Relaxed structures from a DFT study of these cases:
- MoOCl4 adsorbed on a full inhibitor layer of butylphosphonic acid (bound by BuPO3H2 → PC4H10O3* + ½ H2; 5.6 per nm²) on bare TiN(100)
- the reaction MoOCl4 → MoOCl3* + Cl* at a full inhibitor layer of butylphosphonic acid (bound by BuPO3H2 → PC4H10O3* + ½ H2; 5.6 per nm²) on bare TiN(100)
- the reaction [C4H9O3P]H* + MoOCl4 → [C4H9O3P]MoOCl3* + HCl at a full inhibitor layer of butylphosphonic acid (bound by BuPO3H2 → PC4H10O3* + ½ H2; 5.6 per nm²) on bare TiN(100)
- MoOCl4 adsorbed on a full inhibitor layer of butylphosphonic acid (bound by BuPO3H2 → PC4H10O3* + ½ H2; 5.6 per nm²), less one molecule per cell, on bare TiN(100)
- the reaction MoOCl4 → MoOCl3* + Cl* at a full inhibitor layer of butylphosphonic acid (bound by BuPO3H2 → PC4H10O3* + ½ H2; 5.6 per nm²), less one molecule per cell, on bare TiN(100)
- the reaction [C4H9O3P]H* + MoOCl4 → [C4H9O3P]MoOCl3* + HCl at a full inhibitor layer of butylphosphonic acid (bound by BuPO3H2 → PC4H10O3* + ½ H2; 5.6 per nm²), less one molecule per cell, on bare TiN(100)

They can include metastable forms and reference structures, such as a clean host or a free molecule. Learned potentials proposed many of the starting structures, and made any amorphous part.

A slab (C36Cl4H90MoN80O28P9Ti80, net moment 1.5 μB), relaxed in r2SCAN+rVV10 with the first 80 atoms held:
328
Lattice="13.3585 0 0 0 13.3585 0 0 0 30" pbc="T T F"
N 0 0 6
N 6.679 0 6
Ti 4.676 0.668 6
Ti 11.355 0.668 6
N 2.672 1.336 6
N 9.351 1.336 6
Ti 0.668 2.004 6
Ti 7.347 2.004 6
N 5.343 2.672 6
N 12.023 2.672 6
Ti 3.34 3.34 6
Ti 10.019 3.34 6
N 1.336 4.008 6
N 8.015 4.008 6
Ti 6.011 4.676 6
Ti 12.691 4.676 6
N 4.008 5.343 6
N 10.687 5.343 6
Ti 2.004 6.011 6
Ti 8.683 6.011 6
N 0 6.679 6
N 6.679 6.679 6
Ti 4.676 7.347 6
Ti 11.355 7.347 6
N 2.672 8.015 6
N 9.351 8.015 6
Ti 0.668 8.683 6
Ti 7.347 8.683 6
N 5.343 9.351 6
N 12.023 9.351 6
Ti 3.34 10.019 6
Ti 10.019 10.019 6
N 1.336 10.687 6
N 8.015 10.687 6
Ti 6.011 11.355 6
Ti 12.691 11.355 6
N 4.008 12.023 6
N 10.687 12.023 6
Ti 2.004 12.691 6
Ti 8.683 12.691 6
Ti 0 0 8.112
Ti 6.679 0 8.112
N 4.676 0.668 8.112
N 11.355 0.668 8.112
Ti 2.672 1.336 8.112
Ti 9.351 1.336 8.112
N 0.668 2.004 8.112
N 7.347 2.004 8.112
Ti 5.343 2.672 8.112
Ti 12.023 2.672 8.112
N 3.34 3.34 8.112
N 10.019 3.34 8.112
Ti 1.336 4.008 8.112
Ti 8.015 4.008 8.112
N 6.011 4.676 8.112
N 12.691 4.676 8.112
Ti 4.008 5.343 8.112
Ti 10.687 5.343 8.112
N 2.004 6.011 8.112
N 8.683 6.011 8.112
Ti 0 6.679 8.112
Ti 6.679 6.679 8.112
N 4.676 7.347 8.112
N 11.355 7.347 8.112
Ti 2.672 8.015 8.112
Ti 9.351 8.015 8.112
N 0.668 8.683 8.112
N 7.347 8.683 8.112
Ti 5.343 9.351 8.112
Ti 12.023 9.351 8.112
N 3.34 10.019 8.112
N 10.019 10.019 8.112
Ti 1.336 10.687 8.112
Ti 8.015 10.687 8.112
N 6.011 11.355 8.112
N 12.691 11.355 8.112
Ti 4.008 12.023 8.112
Ti 10.687 12.023 8.112
N 2.004 12.691 8.112
N 8.683 12.691 8.112
Ti 4.673 0.673 10.23
Ti 11.354 0.661 10.224
Ti 0.667 2.009 10.229
Ti 7.347 2.006 10.226
Ti 3.344 3.34 10.227
Ti 10.018 3.338 10.225
Ti 6.01 4.68 10.232
Ti 12.693 4.67 10.221
N 10.688 5.342 10.248
Ti 2.001 6.016 10.235
Ti 8.676 5.986 10.209
Ti 4.68 7.34 10.226
Ti 11.373 7.342 10.221
N 9.351 8.013 10.237
Ti 0.673 8.681 10.223
Ti 7.328 8.696 10.207
Ti 3.342 10.021 10.23
Ti 10.024 10.037 10.213
Ti 6.015 11.354 10.217
Ti 12.692 11.357 10.225
Ti 2.003 12.688 10.222
Ti 8.679 12.694 10.224
N 0.001 0.002 10.259
N 6.677 0.002 10.258
N 2.67 1.337 10.26
N 9.351 1.335 10.261
N 5.345 2.674 10.264
N 12.021 2.669 10.261
N 1.339 4.01 10.261
N 8.011 4.001 10.261
N 4.007 5.344 10.264
N 0.004 6.677 10.258
N 6.684 6.681 10.26
N 2.676 8.016 10.262
N 5.337 9.352 10.254
N 12.024 9.351 10.251
N 1.337 10.686 10.259
N 8.017 10.69 10.255
N 4.009 12.025 10.259
N 10.686 12.026 10.256
Ti 9.346 8.012 12.219
N 11.358 0.648 12.284
N 4.665 0.687 12.306
N 0.655 2.022 12.304
N 7.35 1.983 12.288
N 3.346 3.324 12.287
N 10.005 3.351 12.297
N 6.01 4.702 12.311
N 12.695 4.658 12.28
N 1.994 6.032 12.311
N 8.702 6 12.273
N 4.695 7.332 12.291
N 11.332 7.365 12.299
N 0.675 8.665 12.286
N 7.356 8.71 12.269
Ti 12.021 9.353 12.349
N 3.332 10.036 12.304
N 10.023 9.991 12.277
N 6.021 11.336 12.273
N 12.681 11.37 12.299
N 2.008 12.672 12.283
N 8.674 12.704 12.294
Ti 13.352 -0.001 12.37
Ti 2.673 1.337 12.389
Ti 9.348 1.336 12.379
Ti 5.341 2.675 12.384
Ti 12.026 2.671 12.396
Ti 1.334 4.015 12.374
Ti 8.015 4.01 12.407
Ti 10.669 5.343 12.358
Ti 4.025 5.351 12.402
Ti 6.705 6.694 12.377
Ti 13.351 6.683 12.392
Ti 2.674 8.019 12.376
Ti 5.361 9.354 12.389
Ti 1.34 10.686 12.388
Ti 8.011 10.669 12.408
Ti 3.999 12.023 12.368
Ti 10.688 12.014 12.391
Ti 6.685 13.356 12.386
O 2.467 1.204 14.345
O 13.09 6.583 14.349
O 5.189 9.262 14.345
O 10.504 11.858 14.348
O 6.491 13.216 14.342
O 0.182 0.091 14.437
O 9.543 1.401 14.435
O 11.815 2.538 14.352
O 7.825 3.855 14.361
O 1.528 4.108 14.436
O 3.82 5.213 14.355
O 10.823 5.398 14.384
O 2.921 8.105 14.442
O 12.222 9.45 14.411
O 1.144 10.563 14.359
O 8.223 10.722 14.374
O 4.2 12.103 14.422
O 5.53 2.791 14.452
Cl 7.307 7.068 14.721
P 1.286 0.821 15.229
P 10.635 2.142 15.235
P 2.631 4.839 15.232
P 11.861 6.212 15.175
H 11.536 8.316 15.167
P 4.029 8.836 15.232
P 13.315 10.17 15.229
P 9.309 11.419 15.197
P 5.297 12.842 15.216
H 8.888 0.151 15.32
H 4.897 1.593 15.261
H 0.877 2.92 15.292
P 6.656 3.475 15.267
H 10.107 4.22 15.302
H 2.258 6.943 15.283
H 3.558 10.912 15.302
H 12.868 12.253 15.311
H 6.491 5.599 15.571
O 11.161 7.524 15.669
O 4.721 0.793 15.843
O 0.73 2.128 15.887
O 10.063 3.433 15.907
O 2.062 6.152 15.868
O 3.435 10.122 15.904
O 12.736 11.459 15.903
O 8.758 12.712 15.902
O 6.131 4.76 15.985
H 10.283 9.509 16.148
H 11.295 0.15 16.317
H 7.319 1.433 16.281
H 3.281 2.848 16.317
H 12.591 4.299 16.295
H 4.706 6.831 16.282
H 0.596 8.149 16.252
H 6.026 10.879 16.286
H 1.952 12.184 16.295
C 11.167 1.184 16.646
C 7.162 2.451 16.643
C 3.152 3.882 16.646
C 12.408 5.329 16.621
C 4.596 7.863 16.624
C 0.461 9.171 16.617
C 9.764 10.371 16.56
C 5.836 11.9 16.631
C 1.819 13.214 16.635
H 7.935 9.271 16.747
H 0.03 5.759 16.843
H 5.608 8.224 16.838
H 2.813 0.246 16.865
H 12.162 1.575 16.874
H 8.138 2.858 16.915
H 4.147 4.269 16.879
H 1.455 9.548 16.873
H 6.813 12.335 16.856
H 10.483 10.937 17.159
C 8.567 9.895 17.386
H 5.267 2.075 17.64
H 2.7 7.621 17.629
H 11.931 8.805 17.63
H 9.297 0.849 17.689
H 1.255 3.606 17.66
H 10.532 4.966 17.657
H 7.972 10.756 17.693
H 3.971 11.533 17.676
H 13.293 12.916 17.668
C 10.287 1.256 17.897
C 6.252 2.478 17.876
C 2.261 3.961 17.887
C 11.53 5.354 17.869
C 3.715 7.939 17.872
C 12.923 9.2 17.86
C 4.963 11.933 17.887
C 0.942 13.27 17.888
H 0.851 0.95 18.225
H 10.148 2.302 18.188
H 6.114 3.514 18.197
H 2.169 5.005 18.204
H 11.398 6.385 18.211
H 3.647 8.978 18.211
H 12.787 10.235 18.189
H 4.83 12.972 18.207
H 9.645 8.305 18.373
H 12.411 3.525 18.56
H 4.391 6.043 18.641
H 0.385 7.366 18.612
C 8.972 9.127 18.643
H 1.694 11.4 18.631
H 7.068 0.655 18.68
H 3.004 2.105 18.675
H 5.797 10.111 18.67
H 11.112 12.813 18.719
Cl 7.921 5.45 18.928
C 6.863 1.679 19.021
C 2.842 3.132 19.028
C 12.188 4.521 18.964
C 4.24 7.066 19.007
C 0.192 8.381 18.982
C 5.591 11.129 19.022
C 1.537 12.421 19.006
C 10.913 0.482 19.05
H 8.079 8.651 19.062
H 13.156 4.964 19.22
H 1.174 8.802 19.221
H 11.891 0.917 19.286
H 7.834 2.112 19.282
H 3.833 3.52 19.287
H 5.231 7.414 19.319
H 6.564 11.563 19.279
H 2.532 12.804 19.256
H 10.541 10.464 19.363
C 9.603 10.019 19.705
H 2.302 6.687 19.903
H 5.012 1.178 20.041
H 0.975 2.692 20.047
H 10.4 3.866 19.969
H 11.716 7.884 20.036
H 3.746 10.617 20.044
H 8.927 10.836 19.97
H 13.047 11.956 20.047
H 9.08 13.348 20.096
C 11.334 4.378 20.21
C 3.288 7.058 20.195
C 12.699 8.315 20.24
C 10.046 0.456 20.3
C 5.979 1.641 20.259
C 1.96 3.116 20.267
C 4.716 11.07 20.266
C 0.674 12.379 20.258
H 5.783 2.649 20.634
H 11.095 5.356 20.637
H 3.151 8.066 20.596
H 9.82 9.458 20.615
H 0.522 0.022 20.666
H 9.851 1.464 20.675
H 1.805 4.126 20.652
H 12.538 9.311 20.659
H 4.529 12.07 20.665
H 11.833 3.794 20.986
H 3.661 6.428 21
H 13.178 7.704 21.008
H 1.138 11.77 21.037
H 6.451 1.078 21.066
H 2.41 2.523 21.065
H 5.188 10.48 21.054
H 10.526 13.247 21.1
Mo 8.102 5.129 21.204
O 8.558 3.594 21.688
Cl 5.945 5.439 21.89
Cl 9.192 6.922 22.136

A slab (C36Cl4H90MoN80O28P9Ti80), relaxed in r2SCAN+rVV10 with the first 80 atoms held:
328
Lattice="13.3585 0 0 0 13.3585 0 0 0 30" pbc="T T F"
N 0 0 6
N 6.679 0 6
Ti 4.676 0.668 6
Ti 11.355 0.668 6
N 2.672 1.336 6
N 9.351 1.336 6
Ti 0.668 2.004 6
Ti 7.347 2.004 6
N 5.343 2.672 6
N 12.023 2.672 6
Ti 3.34 3.34 6
Ti 10.019 3.34 6
N 1.336 4.008 6
N 8.015 4.008 6
Ti 6.011 4.676 6
Ti 12.691 4.676 6
N 4.008 5.343 6
N 10.687 5.343 6
Ti 2.004 6.011 6
Ti 8.683 6.011 6
N 0 6.679 6
N 6.679 6.679 6
Ti 4.676 7.347 6
Ti 11.355 7.347 6
N 2.672 8.015 6
N 9.351 8.015 6
Ti 0.668 8.683 6
Ti 7.347 8.683 6
N 5.343 9.351 6
N 12.023 9.351 6
Ti 3.34 10.019 6
Ti 10.019 10.019 6
N 1.336 10.687 6
N 8.015 10.687 6
Ti 6.011 11.355 6
Ti 12.691 11.355 6
N 4.008 12.023 6
N 10.687 12.023 6
Ti 2.004 12.691 6
Ti 8.683 12.691 6
Ti 0 0 8.112
Ti 6.679 0 8.112
N 4.676 0.668 8.112
N 11.355 0.668 8.112
Ti 2.672 1.336 8.112
Ti 9.351 1.336 8.112
N 0.668 2.004 8.112
N 7.347 2.004 8.112
Ti 5.343 2.672 8.112
Ti 12.023 2.672 8.112
N 3.34 3.34 8.112
N 10.019 3.34 8.112
Ti 1.336 4.008 8.112
Ti 8.015 4.008 8.112
N 6.011 4.676 8.112
N 12.691 4.676 8.112
Ti 4.008 5.343 8.112
Ti 10.687 5.343 8.112
N 2.004 6.011 8.112
N 8.683 6.011 8.112
Ti 0 6.679 8.112
Ti 6.679 6.679 8.112
N 4.676 7.347 8.112
N 11.355 7.347 8.112
Ti 2.672 8.015 8.112
Ti 9.351 8.015 8.112
N 0.668 8.683 8.112
N 7.347 8.683 8.112
Ti 5.343 9.351 8.112
Ti 12.023 9.351 8.112
N 3.34 10.019 8.112
N 10.019 10.019 8.112
Ti 1.336 10.687 8.112
Ti 8.015 10.687 8.112
N 6.011 11.355 8.112
N 12.691 11.355 8.112
Ti 4.008 12.023 8.112
Ti 10.687 12.023 8.112
N 2.004 12.691 8.112
N 8.683 12.691 8.112
Ti 4.675 0.668 10.226
Ti 11.361 0.666 10.215
N 9.353 1.337 10.247
Ti 0.669 2.015 10.226
Ti 7.345 2.001 10.222
Ti 3.341 3.342 10.226
Ti 10.016 3.349 10.232
Ti 6.007 4.672 10.228
Ti 12.685 4.686 10.235
Ti 1.994 6.014 10.241
Ti 8.683 6.005 10.228
N 6.682 6.68 10.243
Ti 4.674 7.339 10.227
Ti 11.362 7.352 10.226
N 9.351 8.017 10.221
Ti 0.666 8.672 10.228
Ti 7.347 8.697 10.221
Ti 3.339 10.016 10.229
Ti 10.023 10.029 10.211
Ti 6.019 11.346 10.221
Ti 12.696 11.354 10.219
Ti 2.008 12.684 10.217
Ti 8.679 12.685 10.221
N 0.006 0.003 10.254
N 2.672 1.336 10.255
N 5.343 2.67 10.26
N 12.021 2.678 10.255
N 1.334 4.013 10.261
N 8.011 4.005 10.261
N 4.003 5.343 10.266
N 10.684 5.349 10.268
N 13.356 6.678 10.274
N 2.671 8.013 10.264
N 5.341 9.347 10.258
N 12.026 9.354 10.262
N 1.337 10.681 10.259
N 8.02 10.689 10.267
N 4.012 12.019 10.258
N 10.69 12.027 10.25
N 6.678 13.355 10.255
N 4.667 0.677 12.298
N 11.373 0.652 12.257
Ti 9.353 1.333 12.336
N 0.662 2.022 12.295
N 7.351 1.981 12.291
N 3.344 3.322 12.287
N 10.004 3.361 12.313
N 6.002 4.68 12.307
N 12.678 4.674 12.324
N 1.984 6.029 12.319
N 8.681 6.006 12.296
Ti 6.697 6.671 12.331
N 4.68 7.324 12.281
N 11.354 7.373 12.272
Ti 9.359 8.054 12.299
N 0.669 8.66 12.285
N 7.345 8.709 12.292
N 3.333 10.029 12.297
N 10.037 10.029 12.253
N 6.029 11.325 12.279
N 12.692 11.376 12.289
N 2.015 12.667 12.276
N 8.677 12.702 12.289
Ti 0.004 0.008 12.357
Ti 2.682 1.337 12.375
Ti 5.341 2.669 12.371
Ti 12.03 2.687 12.375
Ti 1.332 4.017 12.372
Ti 7.998 3.998 12.376
Ti 4.023 5.335 12.411
Ti 10.648 5.358 12.391
Ti 2.67 8.004 12.381
Ti 5.367 9.346 12.399
Ti 12.026 9.357 12.423
Ti 1.347 10.684 12.399
Ti 4 12.016 12.365
Ti 10.701 12.022 12.393
Ti 6.684 13.356 12.377
Ti 13.321 6.684 12.455
Ti 8.022 10.685 12.466
O 2.515 1.186 14.336
O 9.61 1.338 14.348
O 11.874 2.516 14.327
O 9.391 8.149 14.256
O 5.167 9.214 14.347
O 1.185 10.513 14.343
O 10.543 11.928 14.334
O 6.483 13.194 14.33
O 0.224 0.086 14.412
O 7.817 3.796 14.435
O 1.519 4.086 14.427
O 3.799 5.204 14.37
O 13.009 6.639 14.447
O 2.886 8.079 14.432
O 12.235 9.467 14.387
O 8.305 10.759 14.44
O 4.207 12.061 14.419
O 5.506 2.743 14.469
O 10.637 5.694 14.497
Cl 6.921 6.779 14.709
H 8.892 0.253 15.191
P 1.332 0.797 15.214
P 10.682 2.085 15.167
H 9.225 3.677 15.216
P 2.612 4.813 15.242
P 4.002 8.786 15.233
P 13.335 10.134 15.213
P 9.364 11.534 15.238
H 12.965 12.243 15.246
P 5.317 12.773 15.216
H 4.842 1.498 15.293
H 0.902 2.888 15.265
P 6.643 3.332 15.309
H 2.171 6.899 15.323
H 3.547 10.864 15.31
P 11.853 6.229 15.357
Mo 9.2 7.115 15.621
O 9.978 3.327 15.767
O 8.746 12.851 15.823
O 4.741 0.707 15.891
O 0.782 2.102 15.876
O 2.015 6.102 15.903
O 3.436 10.079 15.916
O 12.834 11.468 15.864
O 6.034 4.539 16.115
H 7.277 1.221 16.23
H 13.137 4.399 16.201
H 4.649 6.762 16.235
O 11.168 7.365 16.168
H 11.398 0.156 16.334
H 3.27 2.802 16.262
H 0.519 8.122 16.347
H 6.061 10.783 16.258
H 1.961 12.147 16.288
C 11.261 1.204 16.61
C 7.211 2.237 16.615
C 3.15 3.824 16.628
H 6.743 5.035 16.579
C 12.336 5.023 16.592
C 4.56 7.788 16.601
C 0.487 9.174 16.636
H 10.139 9.713 16.579
C 5.879 11.804 16.608
C 1.858 13.183 16.617
H 11.447 4.399 16.676
C 9.996 10.782 16.729
H 2.863 0.194 16.828
H 12.257 1.618 16.776
H 8.227 2.566 16.836
H 4.152 4.198 16.838
H 5.584 8.128 16.788
H 1.518 9.497 16.802
H 10.994 11.216 16.797
H 6.86 12.229 16.834
Cl 8.049 8.376 17.212
Cl 8.785 5.324 17.319
H 4.008 11.447 17.648
H 5.352 2.014 17.709
H 1.307 3.516 17.733
H 2.727 7.507 17.729
H -0.001 12.899 17.691
H 9.461 0.866 17.758
H 12.059 8.898 17.819
C 10.429 1.353 17.884
C 6.386 2.299 17.905
C 2.328 3.85 17.916
C 3.752 7.846 17.895
C 13.038 9.37 17.924
H 8.201 10.756 17.944
C 5 11.843 17.862
C 1.002 13.28 17.88
C 12.651 5.587 17.981
H 0.339 5.898 18.027
C 9.234 11.088 18.022
H 10.232 2.413 18.07
H 12.863 10.437 18.092
H 0.898 0.972 18.17
H 12.044 6.477 18.168
H 3.691 8.88 18.25
H 9.207 12.17 18.182
H 4.867 12.883 18.178
H 6.369 3.327 18.278
H 2.271 4.876 18.293
H 7.099 0.384 18.597
H 3.091 1.946 18.55
H 4.51 5.954 18.577
H 5.856 10.032 18.65
H 1.801 11.462 18.688
H 12.887 3.631 18.864
H 0.69 7.756 18.926
H 11.351 13.055 18.896
C 6.966 1.4 18.989
C 2.978 2.955 18.967
H 11.284 4.322 19.034
C 4.404 6.976 18.966
H 10.053 9.357 18.995
C 5.62 11.044 19.003
C 1.635 12.494 19.021
C 11.156 0.758 19.083
C 12.352 4.565 19.073
C 0.408 8.791 19.135
H 12.138 1.235 19.174
H 7.965 1.76 19.247
H 3.995 3.313 19.158
H 8.955 6.356 19.221
H 5.423 7.333 19.152
C 9.888 10.414 19.222
H 2.629 12.904 19.232
H 1.35 9.333 19.285
H 6.579 11.494 19.28
H 10.879 10.853 19.386
H 5.097 0.995 20.019
H 3.766 10.498 19.996
H 1.186 2.536 20.121
H 2.6 6.562 20.099
H 13.167 12.07 20.109
C 6.102 1.362 20.242
C 4.726 10.967 20.232
C 2.209 2.888 20.276
C 3.609 6.952 20.263
H 11.99 8.299 20.278
C 0.798 12.496 20.29
H 9.43 0.407 20.352
C 10.394 0.918 20.39
C 12.932 8.837 20.407
H 8.119 9.967 20.379
C 12.705 5.078 20.461
H 0.389 5.405 20.506
Cl 9.141 6.753 20.45
C 9.055 10.52 20.49
H 10.203 1.974 20.605
H 4.514 11.962 20.631
H 0.655 0.153 20.668
H 5.998 2.36 20.676
H 2.148 3.871 20.747
H 12.077 5.93 20.725
H 3.505 7.958 20.679
H 12.688 9.864 20.686
H 8.808 11.56 20.724
H 6.534 0.711 21.005
H 2.693 2.21 20.983
H 4.091 6.327 21.017
H 5.197 10.383 21.026
H 1.274 11.909 21.079
H 10.957 0.502 21.228
H 12.564 4.309 21.223
H 0.108 8.382 21.244
H 9.584 10.1 21.346
